Relaxed structures from a DFT study of interstitial H at the I2 stacking fault on (0001) in Ti (P63/mmc)

They can include metastable forms and reference structures, such as a clean host or a free molecule. Learned potentials proposed many of the starting structures, and made any amorphous part.

A guest at one site (HTi120), relaxed in r2SCAN:
121
Lattice="8.8077 -5.0851 0 0 10.1703 0 -1.468 -0.8475 23.2781" pbc="T T T"
Ti 5.873 -3.391 2.278
Ti 1.469 -0.849 2.277
Ti 4.405 -0.848 2.277
Ti 7.34 -0.848 2.281
Ti 0 1.695 2.277
Ti 2.936 1.694 2.276
Ti 5.873 1.694 2.277
Ti 1.469 4.237 2.277
Ti 4.405 4.238 2.277
Ti 7.34 4.237 2.28
Ti 0.001 6.78 2.278
Ti 2.936 6.78 2.281
Ti 4.406 -2.544 4.59
Ti 7.339 -2.545 4.59
Ti 0.002 0 4.591
Ti 2.936 -0.006 4.59
Ti 5.87 0 4.591
Ti 1.464 2.544 4.59
Ti 4.409 2.544 4.59
Ti 7.341 2.541 4.59
Ti 0 5.086 4.59
Ti 2.936 5.082 4.591
Ti 5.872 5.086 4.59
Ti 1.466 7.626 4.59
Ti 5.871 -3.391 6.924
Ti 1.469 -0.849 6.921
Ti 4.403 -0.849 6.921
Ti 7.339 -0.848 6.922
Ti 0 1.695 6.921
Ti 2.936 1.694 6.906
Ti 5.871 1.695 6.921
Ti 1.467 4.236 6.921
Ti 4.404 4.236 6.921
Ti 7.34 4.237 6.922
Ti 0 6.779 6.924
Ti 2.936 6.779 6.922
Ti 2.935 -0.018 9.247
Ti 1.453 2.55 9.247
Ti 4.418 2.55 9.248
Ti 4.401 -2.544 9.26
Ti 7.341 -2.542 9.26
Ti -0.009 -0.006 9.258
Ti 5.88 -0.006 9.258
Ti 7.338 2.544 9.26
Ti -0.002 5.082 9.26
Ti 2.935 5.094 9.258
Ti 5.873 5.081 9.26
Ti 1.47 7.627 9.26
H 2.937 1.695 10.438
Ti 7.344 -4.239 11.615
Ti 2.938 -1.704 11.617
Ti 5.875 -1.692 11.615
Ti 1.456 0.84 11.628
Ti 4.42 0.84 11.628
Ti 7.341 0.846 11.615
Ti -0.006 3.395 11.617
Ti 2.938 3.407 11.628
Ti 5.882 3.395 11.617
Ti 1.473 5.933 11.615
Ti 4.403 5.933 11.615
Ti 0.001 8.478 11.615
Ti 5.874 -3.39 13.951
Ti 1.47 -0.847 13.954
Ti 4.407 -0.847 13.954
Ti 7.342 -0.847 13.953
Ti 0.003 1.694 13.954
Ti 2.938 1.695 13.969
Ti 5.874 1.695 13.954
Ti 1.471 4.238 13.954
Ti 4.405 4.238 13.954
Ti 7.342 4.238 13.953
Ti 0.002 6.781 13.951
Ti 2.938 6.781 13.953
Ti 7.34 -4.236 16.285
Ti 2.938 -1.693 16.284
Ti 5.873 -1.697 16.285
Ti 1.465 0.845 16.285
Ti 4.41 0.845 16.285
Ti 7.343 0.849 16.285
Ti 0.004 3.389 16.284
Ti 2.938 3.395 16.285
Ti 5.872 3.389 16.284
Ti 1.468 5.933 16.285
Ti 4.407 5.933 16.285
Ti 0.002 8.474 16.285
Ti 5.873 -3.391 18.597
Ti 1.469 -0.849 18.598
Ti 4.405 -0.848 18.598
Ti 7.341 -0.847 18.595
Ti 0.001 1.695 18.598
Ti 2.938 1.695 18.599
Ti 5.873 1.695 18.598
Ti 1.469 4.237 18.598
Ti 4.405 4.238 18.598
Ti 7.342 4.238 18.595
Ti 0.001 6.78 18.597
Ti 2.937 6.78 18.595
Ti 7.341 -4.239 20.92
Ti 2.937 -1.696 20.919
Ti 5.874 -1.695 20.919
Ti 1.47 0.848 20.918
Ti 4.404 0.848 20.919
Ti 7.341 0.846 20.92
Ti 0 3.39 20.919
Ti 2.937 3.389 20.919
Ti 5.874 3.39 20.919
Ti 1.47 5.933 20.919
Ti 4.404 5.933 20.92
Ti 0 8.475 20.92
Ti 5.873 -3.389 23.234
Ti 1.469 -0.847 23.234
Ti 4.406 -0.849 23.234
Ti 7.34 -0.849 23.234
Ti 0.002 1.694 23.234
Ti 2.936 1.694 23.236
Ti 5.873 1.696 23.234
Ti 1.469 4.238 23.234
Ti 4.406 4.237 23.234
Ti 7.34 4.237 23.235
Ti 0.002 6.779 23.234
Ti 2.936 6.779 23.234

A guest at one site (HTi120), relaxed in r2SCAN:
121
Lattice="8.8077 -5.0851 0 0 10.1703 0 -1.468 -0.8475 23.2781" pbc="T T T"
Ti 5.87 -3.391 2.273
Ti 1.468 -0.846 2.28
Ti 4.402 -0.847 2.278
Ti 7.34 -0.847 2.274
Ti 0.002 1.693 2.28
Ti 2.934 1.693 2.281
Ti 5.874 1.694 2.274
Ti 1.468 4.234 2.278
Ti 4.405 4.238 2.274
Ti 7.342 4.238 2.278
Ti 0 6.778 2.273
Ti 2.937 6.778 2.274
Ti 4.404 -2.545 4.589
Ti 7.338 -2.543 4.587
Ti 0 -0.001 4.599
Ti 2.935 -0.001 4.599
Ti 5.873 -0.001 4.589
Ti 1.468 2.541 4.599
Ti 4.405 2.542 4.586
Ti 7.339 2.54 4.589
Ti -0.001 5.085 4.589
Ti 2.937 5.085 4.589
Ti 5.87 5.084 4.589
Ti 1.468 7.625 4.587
Ti 5.875 -3.389 6.916
Ti 1.467 -0.886 6.929
Ti 4.409 -0.852 6.918
Ti 7.339 -0.854 6.916
Ti -0.033 1.712 6.929
Ti 2.968 1.712 6.929
Ti 5.867 1.697 6.916
Ti 1.467 4.243 6.918
Ti 4.404 4.231 6.916
Ti 7.334 4.233 6.918
Ti 0.004 6.781 6.916
Ti 2.931 6.781 6.916
H 1.468 0.846 8.112
Ti 4.401 -2.541 9.263
Ti 7.332 -2.54 9.276
Ti -0.016 -0.01 9.284
Ti 2.951 -0.01 9.283
Ti 5.867 -0.001 9.262
Ti 4.411 2.546 9.276
Ti 7.342 2.544 9.263
Ti 1.468 2.559 9.283
Ti 0.001 5.08 9.263
Ti 2.934 5.08 9.262
Ti 5.876 5.085 9.263
Ti 1.468 7.618 9.276
Ti 7.341 -4.239 11.618
Ti 2.939 -1.695 11.618
Ti 5.867 -1.692 11.613
Ti 1.469 0.847 11.633
Ti 4.406 0.846 11.618
Ti 7.341 0.847 11.61
Ti 0.002 3.391 11.618
Ti 2.937 3.391 11.618
Ti 5.88 3.393 11.613
Ti 1.47 5.926 11.613
Ti 4.405 5.932 11.61
Ti 0 8.475 11.618
Ti 5.871 -3.389 13.953
Ti 1.47 -0.85 13.957
Ti 4.405 -0.847 13.955
Ti 7.339 -0.846 13.952
Ti 0 1.696 13.957
Ti 2.939 1.696 13.957
Ti 5.876 1.696 13.953
Ti 1.47 4.236 13.955
Ti 4.408 4.239 13.953
Ti 7.342 4.238 13.955
Ti 0.002 6.777 13.953
Ti 2.937 6.777 13.952
Ti 7.34 -4.238 16.284
Ti 2.938 -1.696 16.284
Ti 5.874 -1.696 16.284
Ti 1.469 0.847 16.286
Ti 4.406 0.847 16.284
Ti 7.341 0.847 16.283
Ti 0.001 3.391 16.284
Ti 2.937 3.391 16.284
Ti 5.872 3.389 16.283
Ti 1.469 5.933 16.284
Ti 4.405 5.932 16.283
Ti 0 8.474 16.284
Ti 5.872 -3.391 18.596
Ti 1.469 -0.849 18.597
Ti 4.405 -0.848 18.597
Ti 7.34 -0.848 18.597
Ti 0 1.695 18.597
Ti 2.937 1.695 18.597
Ti 5.873 1.694 18.596
Ti 1.469 4.237 18.597
Ti 4.405 4.237 18.596
Ti 7.341 4.237 18.597
Ti 0.001 6.779 18.596
Ti 2.937 6.779 18.597
Ti 7.341 -4.239 20.918
Ti 2.936 -1.695 20.918
Ti 5.872 -1.696 20.918
Ti 1.468 0.846 20.918
Ti 4.405 0.847 20.918
Ti 7.341 0.847 20.918
Ti 0.001 3.389 20.918
Ti 2.937 3.389 20.918
Ti 5.873 3.389 20.918
Ti 1.468 5.932 20.918
Ti 4.405 5.932 20.918
Ti 0.001 8.475 20.918
Ti 5.874 -3.392 23.234
Ti 1.468 -0.848 23.234
Ti 4.404 -0.849 23.233
Ti 7.341 -0.849 23.233
Ti 0.001 1.694 23.234
Ti 2.935 1.693 23.234
Ti 5.872 1.695 23.233
Ti 1.468 4.237 23.233
Ti 4.405 4.236 23.233
Ti 7.341 4.237 23.234
Ti 0.001 6.781 23.234
Ti 2.937 6.78 23.233

A guest at one site (HTi120), relaxed in r2SCAN:
121
Lattice="8.8077 -5.0851 0 0 10.1703 0 -1.468 -0.8475 23.2781" pbc="T T T"
Ti 5.871 -3.39 2.276
Ti 1.467 -0.847 2.276
Ti 4.404 -0.848 2.279
Ti 7.34 -0.848 2.276
Ti 0 1.694 2.276
Ti 2.935 1.695 2.276
Ti 5.872 1.695 2.276
Ti 1.467 4.237 2.279
Ti 4.403 4.237 2.276
Ti 7.34 4.238 2.279
Ti 0 6.78 2.276
Ti 2.936 6.78 2.276
Ti 4.404 -2.546 4.588
Ti 7.337 -2.542 4.585
Ti -0.001 -0.001 4.59
Ti 2.935 0 4.589
Ti 5.874 0 4.587
Ti 1.467 2.542 4.589
Ti 4.405 2.543 4.585
Ti 7.339 2.54 4.587
Ti -0.003 5.086 4.588
Ti 2.937 5.086 4.587
Ti 5.869 5.085 4.587
Ti 1.467 7.625 4.585
Ti 5.873 -3.394 6.919
Ti 1.467 -0.853 6.915
Ti 4.411 -0.853 6.922
Ti 7.342 -0.849 6.918
Ti -0.005 1.697 6.915
Ti 2.939 1.697 6.915
Ti 5.869 1.691 6.918
Ti 1.467 4.247 6.922
Ti 4.399 4.237 6.918
Ti 7.33 4.232 6.922
Ti -0.003 6.783 6.919
Ti 2.936 6.783 6.918
Ti -0.047 -0.027 9.242
Ti 2.98 -0.027 9.242
Ti 1.467 2.594 9.242
Ti 4.409 -2.539 9.261
Ti 7.336 -2.542 9.254
Ti 5.87 -0.009 9.261
Ti 4.405 2.543 9.254
Ti 7.332 2.546 9.261
Ti 0.006 5.088 9.261
Ti 2.927 5.088 9.261
Ti 5.871 5.077 9.261
Ti 1.467 7.623 9.254
H 1.466 0.847 9.845
Ti 7.333 -4.244 11.623
Ti 2.947 -1.698 11.623
Ti 5.876 -1.696 11.615
Ti 4.413 0.841 11.623
Ti 7.341 0.848 11.622
Ti 0.004 3.401 11.623
Ti 2.935 3.401 11.623
Ti 5.87 3.389 11.615
Ti 1.469 5.937 11.615
Ti 4.405 5.933 11.622
Ti -0.009 8.473 11.623
Ti 1.47 0.848 11.684
Ti 5.871 -3.389 13.955
Ti 1.469 -0.858 13.959
Ti 4.404 -0.846 13.956
Ti 7.339 -0.846 13.955
Ti -0.008 1.701 13.959
Ti 2.947 1.701 13.959
Ti 5.875 1.697 13.955
Ti 1.469 4.237 13.956
Ti 4.407 4.24 13.955
Ti 7.342 4.239 13.956
Ti 0.001 6.778 13.955
Ti 2.937 6.778 13.955
Ti 7.339 -4.238 16.288
Ti 2.938 -1.696 16.288
Ti 5.874 -1.695 16.285
Ti 1.469 0.848 16.292
Ti 4.406 0.847 16.288
Ti 7.34 0.848 16.29
Ti 0 3.393 16.288
Ti 2.937 3.392 16.288
Ti 5.871 3.39 16.286
Ti 1.469 5.934 16.285
Ti 4.405 5.933 16.29
Ti -0.001 8.474 16.288
Ti 5.871 -3.389 18.598
Ti 1.468 -0.846 18.598
Ti 4.405 -0.848 18.599
Ti 7.339 -0.848 18.599
Ti 0.001 1.695 18.598
Ti 2.935 1.695 18.598
Ti 5.873 1.696 18.599
Ti 1.469 4.238 18.599
Ti 4.406 4.237 18.599
Ti 7.339 4.237 18.599
Ti 0.001 6.779 18.598
Ti 2.935 6.779 18.599
Ti 7.34 -4.238 20.918
Ti 2.936 -1.695 20.919
Ti 5.872 -1.695 20.92
Ti 1.468 0.847 20.921
Ti 4.404 0.847 20.919
Ti 7.34 0.847 20.92
Ti 0 3.39 20.919
Ti 2.936 3.39 20.919
Ti 5.872 3.39 20.921
Ti 1.468 5.932 20.92
Ti 4.404 5.933 20.92
Ti 0 8.475 20.918
Ti 5.872 -3.391 23.233
Ti 1.468 -0.849 23.235
Ti 4.403 -0.848 23.234
Ti 7.341 -0.848 23.234
Ti -0.001 1.696 23.235
Ti 2.937 1.695 23.233
Ti 5.872 1.694 23.234
Ti 1.468 4.237 23.234
Ti 4.404 4.238 23.234
Ti 7.34 4.238 23.234
Ti -0.001 6.781 23.233
Ti 2.936 6.781 23.234

A guest at one site (HTi120), relaxed in r2SCAN:
121
Lattice="8.8077 -5.0851 0 0 10.1703 0 -1.468 -0.8475 23.2781" pbc="T T T"
Ti 5.869 -3.391 2.276
Ti 4.407 -0.85 2.273
Ti 1.467 -0.847 2.283
Ti 7.34 -0.845 2.276
Ti 0 1.694 2.283
Ti 2.936 1.695 2.283
Ti 5.873 1.694 2.276
Ti 1.467 4.241 2.273
Ti 4.404 4.239 2.276
Ti 7.337 4.236 2.273
Ti -0.002 6.778 2.276
Ti 2.938 6.778 2.276
Ti 4.401 -2.542 4.589
Ti 7.325 -2.535 4.586
Ti -0.033 -0.019 4.596
Ti 2.968 -0.019 4.595
Ti 5.869 0 4.588
Ti 7.341 2.543 4.588
Ti 1.468 2.579 4.595
Ti 4.418 2.55 4.587
Ti 0 5.081 4.589
Ti 2.935 5.082 4.588
Ti 5.873 5.085 4.588
Ti 1.467 7.61 4.586
H 1.467 0.847 5.754
Ti 5.877 -3.391 6.937
Ti 1.467 -0.888 6.923
Ti 4.416 -0.856 6.935
Ti 7.341 -0.854 6.937
Ti -0.035 1.714 6.923
Ti 2.968 1.713 6.923
Ti 5.865 1.694 6.937
Ti 4.4 4.232 6.937
Ti 7.325 4.229 6.935
Ti 1.467 4.251 6.935
Ti 0.002 6.784 6.937
Ti 2.931 6.783 6.937
Ti 4.405 -2.545 9.272
Ti 7.341 -2.545 9.275
Ti -0.004 -0.003 9.258
Ti 2.939 -0.003 9.259
Ti 5.873 -0.002 9.272
Ti 1.467 2.546 9.259
Ti 4.401 2.54 9.274
Ti 7.337 2.541 9.272
Ti -0.001 5.086 9.272
Ti 2.935 5.086 9.272
Ti 5.869 5.083 9.272
Ti 1.467 7.629 9.275
Ti 7.343 -4.241 11.616
Ti 2.94 -1.691 11.616
Ti 5.873 -1.695 11.622
Ti 1.469 0.848 11.603
Ti 4.404 0.844 11.616
Ti 7.341 0.848 11.621
Ti 0.006 3.391 11.616
Ti 2.934 3.391 11.616
Ti 5.873 3.39 11.622
Ti 1.469 5.933 11.622
Ti 4.406 5.933 11.621
Ti -0.001 8.479 11.616
Ti 5.875 -3.39 13.955
Ti 1.47 -0.845 13.95
Ti 4.407 -0.848 13.955
Ti 7.342 -0.848 13.954
Ti 0.004 1.694 13.95
Ti 2.935 1.694 13.951
Ti 5.872 1.695 13.954
Ti 1.47 4.239 13.955
Ti 4.405 4.237 13.954
Ti 7.341 4.238 13.955
Ti 0.002 6.782 13.955
Ti 2.937 6.782 13.954
Ti 7.342 -4.237 16.283
Ti 2.937 -1.695 16.283
Ti 5.873 -1.695 16.284
Ti 1.469 0.848 16.282
Ti 4.404 0.848 16.283
Ti 7.341 0.848 16.283
Ti 0.001 3.39 16.283
Ti 2.937 3.389 16.283
Ti 5.873 3.39 16.284
Ti 1.47 5.933 16.284
Ti 4.405 5.933 16.283
Ti 0.002 8.476 16.283
Ti 5.873 -3.391 18.596
Ti 1.469 -0.848 18.595
Ti 4.404 -0.848 18.596
Ti 7.341 -0.847 18.596
Ti 0.001 1.695 18.595
Ti 2.937 1.695 18.596
Ti 5.872 1.695 18.595
Ti 1.469 4.237 18.596
Ti 4.404 4.238 18.595
Ti 7.341 4.238 18.596
Ti 0 6.781 18.596
Ti 2.937 6.781 18.596
Ti 7.341 -4.238 20.918
Ti 2.935 -1.694 20.918
Ti 5.872 -1.696 20.917
Ti 1.468 0.847 20.917
Ti 4.404 0.847 20.918
Ti 7.341 0.848 20.917
Ti 0.001 3.388 20.918
Ti 2.937 3.39 20.918
Ti 5.873 3.39 20.917
Ti 1.467 5.932 20.917
Ti 4.405 5.933 20.917
Ti 0.001 8.475 20.918
Ti 5.874 -3.392 23.234
Ti -1.465 -0.847 23.235
Ti 1.466 -0.847 23.235
Ti 4.405 -0.848 23.23
Ti 7.339 -0.847 23.229
Ti 0 1.692 23.235
Ti 2.934 1.693 23.233
Ti 5.872 1.694 23.23
Ti 1.469 4.238 23.23
Ti 4.403 4.237 23.23
Ti 0 6.782 23.234
Ti 2.937 6.779 23.229

A guest at one site (HTi120), relaxed in r2SCAN:
121
Lattice="8.8077 -5.0851 0 0 10.1703 0 -1.468 -0.8475 23.2781" pbc="T T T"
Ti 5.87 -3.391 2.286
Ti 1.468 -0.847 2.277
Ti 4.407 -0.849 2.285
Ti 7.34 -0.845 2.286
Ti 0.001 1.694 2.277
Ti 2.936 1.695 2.277
Ti 5.874 1.694 2.286
Ti 1.468 4.24 2.285
Ti 4.405 4.24 2.286
Ti 7.338 4.236 2.286
Ti -0.001 6.779 2.286
Ti 2.938 6.779 2.286
Ti 4.404 -2.544 4.6
Ti 7.342 -2.544 4.596
Ti 0.002 0.001 4.594
Ti 2.934 0.001 4.593
Ti 5.873 -0.001 4.6
Ti 1.468 2.54 4.593
Ti 4.401 2.541 4.596
Ti 7.339 2.542 4.6
Ti 0 5.086 4.6
Ti 2.936 5.086 4.6
Ti 5.871 5.085 4.6
Ti 1.468 7.63 4.596
Ti 5.872 -3.39 6.927
Ti 1.468 -0.848 6.927
Ti 4.403 -0.847 6.926
Ti 7.339 -0.849 6.927
Ti 0 1.694 6.927
Ti 2.935 1.694 6.926
Ti 5.871 1.695 6.927
Ti 1.468 4.236 6.926
Ti 4.403 4.236 6.927
Ti 7.34 4.237 6.927
Ti 0 6.78 6.927
Ti 2.935 6.78 6.927
Ti 4.404 -2.543 9.263
Ti 7.339 -2.543 9.264
Ti 0 0 9.263
Ti 2.936 0 9.263
Ti 5.871 -0.001 9.263
Ti 1.468 2.542 9.263
Ti 4.404 2.542 9.264
Ti 7.339 2.542 9.264
Ti 0 5.084 9.263
Ti 2.935 5.085 9.263
Ti 5.872 5.084 9.264
Ti 1.467 7.627 9.264
Ti 7.342 -4.237 11.611
Ti 2.938 -1.694 11.61
Ti 5.874 -1.695 11.611
Ti 1.47 0.848 11.611
Ti 4.406 0.849 11.611
Ti 7.342 0.848 11.611
Ti 0.002 3.391 11.61
Ti 2.938 3.391 11.611
Ti 5.874 3.391 11.611
Ti 1.469 5.934 11.611
Ti 4.406 5.934 11.611
Ti 0.002 8.476 11.611
Ti 5.875 -3.39 13.948
Ti 1.47 -0.847 13.947
Ti 4.405 -0.847 13.947
Ti 7.343 -0.847 13.947
Ti 0.002 1.696 13.947
Ti 2.937 1.696 13.948
Ti 5.874 1.697 13.947
Ti 1.47 4.238 13.947
Ti 4.407 4.238 13.947
Ti 7.342 4.239 13.948
Ti 0.002 6.782 13.948
Ti 2.938 6.782 13.947
Ti 7.344 -4.238 16.281
Ti 2.935 -1.693 16.278
Ti 5.873 -1.694 16.274
Ti 1.468 0.847 16.281
Ti 4.406 0.848 16.275
Ti 7.341 0.847 16.275
Ti 0.002 3.388 16.278
Ti 2.938 3.391 16.275
Ti 5.876 3.392 16.278
Ti 1.47 5.933 16.274
Ti 4.405 5.934 16.275
Ti 0.002 8.478 16.281
Ti 5.871 -3.388 18.589
Ti 1.469 -0.846 18.597
Ti 4.407 -0.847 18.588
Ti 7.339 -0.846 18.588
Ti 0.002 1.695 18.597
Ti 2.939 1.697 18.588
Ti 5.873 1.693 18.588
Ti 1.471 4.239 18.588
Ti 4.403 4.239 18.588
Ti 7.342 4.239 18.597
Ti 0.001 6.778 18.589
Ti 2.937 6.778 18.588
Ti 7.307 -4.218 20.921
Ti 2.951 -1.703 20.908
Ti 5.875 -1.697 20.911
Ti 4.402 0.847 20.911
Ti 1.503 0.867 20.92
Ti 7.342 0.851 20.911
Ti 0.001 3.407 20.908
Ti 2.935 3.388 20.911
Ti 5.858 3.382 20.907
Ti 1.468 5.936 20.911
Ti 4.408 5.932 20.911
Ti 0.001 8.436 20.921
H 0.001 0 22.076
Ti 5.858 -3.381 23.245
Ti 1.503 -0.867 23.232
Ti 4.402 -0.847 23.241
Ti 0.001 1.734 23.232
Ti 2.951 1.704 23.245
Ti 5.875 1.697 23.241
Ti -1.466 4.235 23.241
Ti 1.468 4.235 23.241
Ti 4.408 4.238 23.241
Ti 7.307 4.218 23.232
Ti 0.001 6.764 23.245
Ti 2.935 6.782 23.241

A guest at one site (HTi120), relaxed in r2SCAN:
121
Lattice="8.8077 -5.0851 0 0 10.1703 0 -1.468 -0.8475 23.2781" pbc="T T T"
H -0.001 0 1.815
Ti 5.875 -3.392 2.282
Ti 1.531 -0.883 2.306
Ti 4.418 -0.845 2.283
Ti 7.33 -0.835 2.283
Ti 2.932 1.693 2.283
Ti 5.865 1.682 2.283
Ti 0 1.768 2.306
Ti 4.388 4.24 2.283
Ti 7.276 4.201 2.307
Ti 1.477 4.25 2.283
Ti -0.001 6.785 2.282
Ti 2.942 6.767 2.283
Ti 4.4 -2.54 4.59
Ti 7.334 -2.535 4.605
Ti 2.944 0 4.605
Ti 5.871 0 4.609
Ti 4.407 2.545 4.59
Ti 7.335 2.534 4.605
Ti 1.472 2.551 4.605
Ti -0.001 5.081 4.59
Ti 2.935 5.085 4.609
Ti 5.861 5.086 4.605
Ti 1.471 7.62 4.605
Ti -0.001 0 4.655
Ti 5.869 -3.389 6.93
Ti 4.405 -0.852 6.935
Ti 1.467 -0.848 6.938
Ti 7.341 -0.843 6.935
Ti -0.001 1.696 6.938
Ti 2.936 1.696 6.929
Ti 5.865 1.695 6.935
Ti 1.464 4.242 6.935
Ti 4.4 4.233 6.935
Ti 7.337 4.237 6.938
Ti -0.001 6.778 6.93
Ti 2.94 6.78 6.935
Ti 4.402 -2.542 9.269
Ti 7.338 -2.543 9.268
Ti -0.001 0 9.281
Ti 2.935 0 9.268
Ti 5.87 0 9.272
Ti 1.467 2.543 9.268
Ti 4.403 2.543 9.268
Ti 7.338 2.542 9.268
Ti -0.001 5.084 9.269
Ti 2.934 5.085 9.272
Ti 5.87 5.085 9.268
Ti 1.466 7.627 9.268
Ti 7.34 -4.236 11.617
Ti 2.936 -1.693 11.615
Ti 5.873 -1.694 11.616
Ti 1.47 0.849 11.618
Ti 4.405 0.849 11.616
Ti 7.341 0.849 11.617
Ti 0.001 3.39 11.615
Ti 2.937 3.391 11.616
Ti 5.874 3.392 11.614
Ti 1.469 5.934 11.616
Ti 4.405 5.934 11.617
Ti 0.001 8.475 11.617
Ti 5.872 -3.388 13.952
Ti 1.469 -0.846 13.953
Ti 4.405 -0.846 13.951
Ti 7.341 -0.847 13.952
Ti 0.001 1.696 13.953
Ti 2.937 1.697 13.953
Ti 5.873 1.697 13.951
Ti 1.469 4.239 13.951
Ti 4.406 4.239 13.951
Ti 7.34 4.239 13.952
Ti 0.001 6.781 13.952
Ti 2.937 6.781 13.952
Ti 7.34 -4.236 16.282
Ti 2.937 -1.694 16.28
Ti 5.872 -1.694 16.281
Ti 1.468 0.848 16.282
Ti 4.405 0.848 16.28
Ti 7.34 0.849 16.281
Ti 0.001 3.391 16.28
Ti 2.937 3.392 16.28
Ti 5.872 3.391 16.281
Ti 1.469 5.933 16.281
Ti 4.405 5.933 16.281
Ti 0.001 8.476 16.282
Ti 5.87 -3.389 18.593
Ti 1.47 -0.846 18.593
Ti 4.404 -0.847 18.589
Ti 7.34 -0.847 18.592
Ti 0.001 1.697 18.593
Ti 2.937 1.696 18.592
Ti 5.872 1.694 18.593
Ti 1.468 4.238 18.589
Ti 4.402 4.24 18.593
Ti 7.34 4.239 18.585
Ti 0 6.779 18.593
Ti 2.936 6.781 18.592
Ti 7.34 -4.231 20.915
Ti 2.941 -1.7 20.913
Ti 5.874 -1.687 20.913
Ti 1.467 0.848 20.918
Ti 4.396 0.847 20.913
Ti 7.34 0.849 20.918
Ti -0.003 3.398 20.913
Ti 2.931 3.385 20.913
Ti 5.867 3.388 20.915
Ti 1.476 5.932 20.913
Ti 4.405 5.933 20.918
Ti 0.005 8.473 20.915
Ti 5.873 -3.376 23.224
Ti 1.478 -0.854 23.224
Ti 4.404 -0.847 23.225
Ti 7.339 -0.844 23.238
Ti -0.001 1.708 23.224
Ti 2.933 1.694 23.238
Ti 5.86 1.691 23.224
Ti 1.468 4.239 23.225
Ti 4.394 4.23 23.224
Ti 7.339 4.238 23.19
Ti 0.012 6.776 23.224
Ti 2.938 6.779 23.238
